Relaxed structures from a DFT study of the reaction NH3(g) + H* → NH2* + H2(g) (exchange with a surface group; the molecule's H atom bonds to the surface group's H atom, and the rest of the molecule stays on the surface) at a surface Al atom on otherwise clean AlN(11-20)

They can include metastable forms and reference structures, such as a clean host or a free molecule. Learned potentials proposed many of the starting structures, and made any amorphous part.

A slab (Al40H21N41), relaxed in r2SCAN+rVV10 with the first 32 atoms held:
102
Lattice="10.7519 0 0 0 9.9456 0 0 0 22.5" pbc="T T F"
H 3.729 1.994 6
H 9.105 1.994 6
H 1.647 4.48 6
H 7.022 4.48 6
H 3.729 6.966 6
H 9.105 6.966 6
H 1.647 9.453 6
H 7.022 9.453 6
H 1.376 2.213 6.469
H 6.752 2.213 6.469
H 4 4.699 6.469
H 9.376 4.699 6.469
H 1.376 7.186 6.469
H 6.752 7.186 6.469
H 4 9.672 6.469
H 9.376 9.672 6.469
Al 0.896 0 7.3
Al 6.272 0 7.3
N 0.896 1.898 7.3
N 6.272 1.898 7.3
Al 4.48 2.486 7.3
Al 9.856 2.486 7.3
N 4.48 4.385 7.3
N 9.856 4.385 7.3
Al 0.896 4.973 7.3
Al 6.272 4.973 7.3
N 0.896 6.871 7.3
N 6.272 6.871 7.3
Al 4.48 7.459 7.3
Al 9.856 7.459 7.3
N 4.48 9.357 7.3
N 9.856 9.357 7.3
Al 3.558 0.022 8.841
Al 8.937 0.018 8.847
Al 1.813 2.509 8.844
Al 7.194 2.513 8.845
Al 3.562 4.995 8.846
Al 8.932 4.999 8.848
Al 7.194 7.477 8.847
N 3.597 1.912 8.86
N 8.974 1.909 8.861
N 1.78 4.398 8.865
N 7.146 4.401 8.875
N 3.595 6.881 8.864
N 8.978 6.885 8.869
Al 1.809 7.481 8.85
N 1.778 9.371 8.862
N 7.154 9.367 8.859
Al 0.879 0.015 10.391
Al 6.269 0.014 10.391
N 0.91 1.918 10.392
N 6.29 1.916 10.392
Al 4.5 2.498 10.379
Al 9.863 2.5 10.395
N 4.469 4.397 10.412
N 9.837 4.4 10.396
Al 0.876 4.995 10.389
Al 6.269 4.992 10.433
N 0.908 6.889 10.398
N 6.278 6.888 10.39
Al 4.49 7.481 10.388
Al 9.858 7.472 10.428
N 4.467 9.38 10.389
N 9.842 9.374 10.391
N 3.583 1.914 11.944
Al 3.561 5.01 11.944
N 7.171 9.348 11.949
Al 3.563 0.01 11.978
N 8.967 1.898 11.96
Al 1.797 2.498 11.988
Al 7.196 2.503 11.992
N 1.798 4.396 11.96
N 7.135 4.391 11.998
Al 8.928 4.98 11.995
N 3.576 6.885 11.964
N 8.96 6.874 11.98
Al 7.177 7.443 11.989
Al 1.775 7.477 12.011
N 1.791 9.371 11.953
Al 8.958 9.938 12
Al 0.733 0.108 13.312
Al 6.128 0.092 13.299
Al 4.646 2.517 13.296
Al 10.018 2.583 13.323
Al 0.717 5.108 13.289
Al 4.65 7.602 13.286
N 0.914 1.881 13.489
N 6.276 1.857 13.464
N 4.471 4.346 13.503
N 9.858 4.352 13.481
N 0.882 6.864 13.495
N 6.252 6.862 13.489
Al 9.921 7.537 13.5
N 4.472 9.366 13.478
N 9.86 9.352 13.487
Al 6.321 5.026 13.611
H 4.003 4.639 14.36
H 7.87 6.982 14.805
H 6.942 4.53 15
H 9.004 5.821 15.044
N 8.874 6.838 15.011
H 9.086 7.233 15.92

A slab (Al40H21N41), relaxed in r2SCAN+rVV10 with the first 32 atoms held:
102
Lattice="10.7519 0 0 0 9.9456 0 0 0 22.5" pbc="T T F"
H 3.729 1.994 6
H 9.105 1.994 6
H 1.647 4.48 6
H 7.022 4.48 6
H 3.729 6.966 6
H 9.105 6.966 6
H 1.647 9.453 6
H 7.022 9.453 6
H 1.376 2.213 6.469
H 6.752 2.213 6.469
H 4 4.699 6.469
H 9.376 4.699 6.469
H 1.376 7.186 6.469
H 6.752 7.186 6.469
H 4 9.672 6.469
H 9.376 9.672 6.469
Al 0.896 0 7.3
Al 6.272 0 7.3
N 0.896 1.898 7.3
N 6.272 1.898 7.3
Al 4.48 2.486 7.3
Al 9.856 2.486 7.3
N 4.48 4.385 7.3
N 9.856 4.385 7.3
Al 0.896 4.973 7.3
Al 6.272 4.973 7.3
N 0.896 6.871 7.3
N 6.272 6.871 7.3
Al 4.48 7.459 7.3
Al 9.856 7.459 7.3
N 4.48 9.357 7.3
N 9.856 9.357 7.3
Al 3.561 0.027 8.844
Al 8.932 0.022 8.842
Al 1.817 2.509 8.847
Al 7.189 2.514 8.849
Al 3.567 4.991 8.849
Al 8.929 4.993 8.846
Al 1.815 7.48 8.845
Al 7.19 7.477 8.845
N 3.6 1.915 8.869
N 8.973 1.91 8.862
N 1.781 4.397 8.866
N 7.147 4.401 8.874
N 3.597 6.881 8.863
N 8.974 6.882 8.861
N 1.779 9.37 8.862
N 7.152 9.367 8.858
Al 0.877 0.019 10.383
Al 6.265 0.02 10.388
N 0.905 1.919 10.398
N 6.291 1.916 10.392
Al 4.498 2.497 10.414
Al 9.856 2.504 10.397
N 4.473 4.398 10.408
N 9.839 4.402 10.393
Al 0.88 4.99 10.39
Al 6.272 4.988 10.439
N 0.906 6.889 10.394
N 6.282 6.886 10.384
Al 4.497 7.477 10.387
Al 9.859 7.472 10.396
N 4.465 9.377 10.394
N 9.838 9.374 10.391
N 7.162 9.343 11.94
Al 3.567 0.027 11.976
Al 8.928 0.004 11.986
N 3.587 1.923 11.969
N 8.963 1.899 11.968
Al 1.809 2.496 11.984
Al 7.165 2.505 12.014
N 1.805 4.397 11.967
N 7.143 4.394 12.001
Al 3.585 4.998 11.954
Al 8.924 4.964 11.995
N 3.576 6.881 11.956
N 8.958 6.865 11.961
Al 7.165 7.441 11.994
Al 1.8 7.476 11.988
N 1.785 9.371 11.951
Al 0.711 0.101 13.29
Al 6.124 0.087 13.298
Al 10.007 2.593 13.328
Al 0.72 5.106 13.285
Al 4.652 7.59 13.282
Al 9.993 7.564 13.323
N 6.252 1.846 13.457
N 0.908 1.871 13.511
Al 4.572 2.493 13.474
N 4.491 4.372 13.496
N 9.872 4.358 13.467
N 0.894 6.867 13.488
N 6.25 6.867 13.469
N 9.838 9.334 13.481
N 4.454 9.355 13.495
Al 6.336 5.04 13.634
H 4.029 4.696 14.347
H 2.515 1.927 14.796
H 3.727 0.793 14.908
N 3.525 1.803 14.989
H 6.922 4.504 15.019
H 3.754 2.119 15.925

A slab (Al40H19N41), relaxed in r2SCAN+rVV10 with the first 32 atoms held:
100
Lattice="10.7519 0 0 0 9.9456 0 0 0 22.5" pbc="T T F"
H 3.729 1.994 6
H 9.105 1.994 6
H 1.647 4.48 6
H 7.022 4.48 6
H 3.729 6.966 6
H 9.105 6.966 6
H 1.647 9.453 6
H 7.022 9.453 6
H 1.376 2.213 6.469
H 6.752 2.213 6.469
H 4 4.699 6.469
H 9.376 4.699 6.469
H 1.376 7.186 6.469
H 6.752 7.186 6.469
H 4 9.672 6.469
H 9.376 9.672 6.469
Al 0.896 0 7.3
Al 6.272 0 7.3
N 0.896 1.898 7.3
N 6.272 1.898 7.3
Al 4.48 2.486 7.3
Al 9.856 2.486 7.3
N 4.48 4.385 7.3
N 9.856 4.385 7.3
Al 0.896 4.973 7.3
Al 6.272 4.973 7.3
N 0.896 6.871 7.3
N 6.272 6.871 7.3
Al 4.48 7.459 7.3
Al 9.856 7.459 7.3
N 4.48 9.357 7.3
N 9.856 9.357 7.3
Al 3.56 0.017 8.847
Al 8.936 0.021 8.845
Al 1.816 2.508 8.845
Al 7.192 2.506 8.844
Al 3.561 5.001 8.846
Al 8.934 4.997 8.843
Al 7.186 7.483 8.848
N 3.598 1.91 8.861
N 8.975 1.911 8.862
N 1.779 4.398 8.869
N 7.152 4.395 8.863
N 3.603 6.886 8.874
N 8.97 6.884 8.861
Al 1.818 7.48 8.85
N 1.777 9.37 8.863
N 7.154 9.371 8.861
Al 0.887 0.014 10.397
Al 6.258 0.012 10.393
N 0.911 1.918 10.395
N 6.286 1.914 10.391
Al 4.492 2.492 10.39
Al 9.868 2.503 10.392
N 4.468 4.395 10.409
N 9.837 4.403 10.395
Al 0.879 4.993 10.397
Al 6.261 4.999 10.386
N 0.903 6.888 10.396
N 6.28 6.889 10.391
Al 4.484 7.48 10.439
Al 9.858 7.476 10.396
N 4.464 9.379 10.391
N 9.844 9.376 10.391
Al 3.548 5.021 11.944
N 7.172 9.368 11.949
Al 8.947 0.007 11.987
N 3.583 1.903 11.956
N 8.966 1.903 11.955
Al 1.801 2.488 11.995
Al 7.186 2.478 11.987
N 1.789 4.389 11.979
N 7.15 4.375 11.955
Al 8.936 4.983 11.989
N 3.585 6.885 11.987
N 8.936 6.878 11.956
Al 1.807 7.465 12.001
Al 7.142 7.477 12.005
N 1.788 9.364 11.964
Al 3.583 9.925 12.005
Al 0.74 0.106 13.325
Al 6.12 0.082 13.318
Al 4.636 2.488 13.33
Al 10.01 2.589 13.321
Al 0.712 5.091 13.321
Al 6.176 5.124 13.31
Al 9.981 7.579 13.312
N 0.898 1.878 13.491
N 6.293 1.867 13.487
N 4.5 4.319 13.503
N 9.836 4.356 13.482
N 0.856 6.856 13.476
N 6.242 6.873 13.485
N 9.849 9.348 13.485
N 4.485 9.362 13.489
Al 4.494 7.52 13.618
H 4.047 4.874 14.271
N 3.614 6.623 14.989
H 2.622 6.83 15.049
H 3.998 6.724 15.922
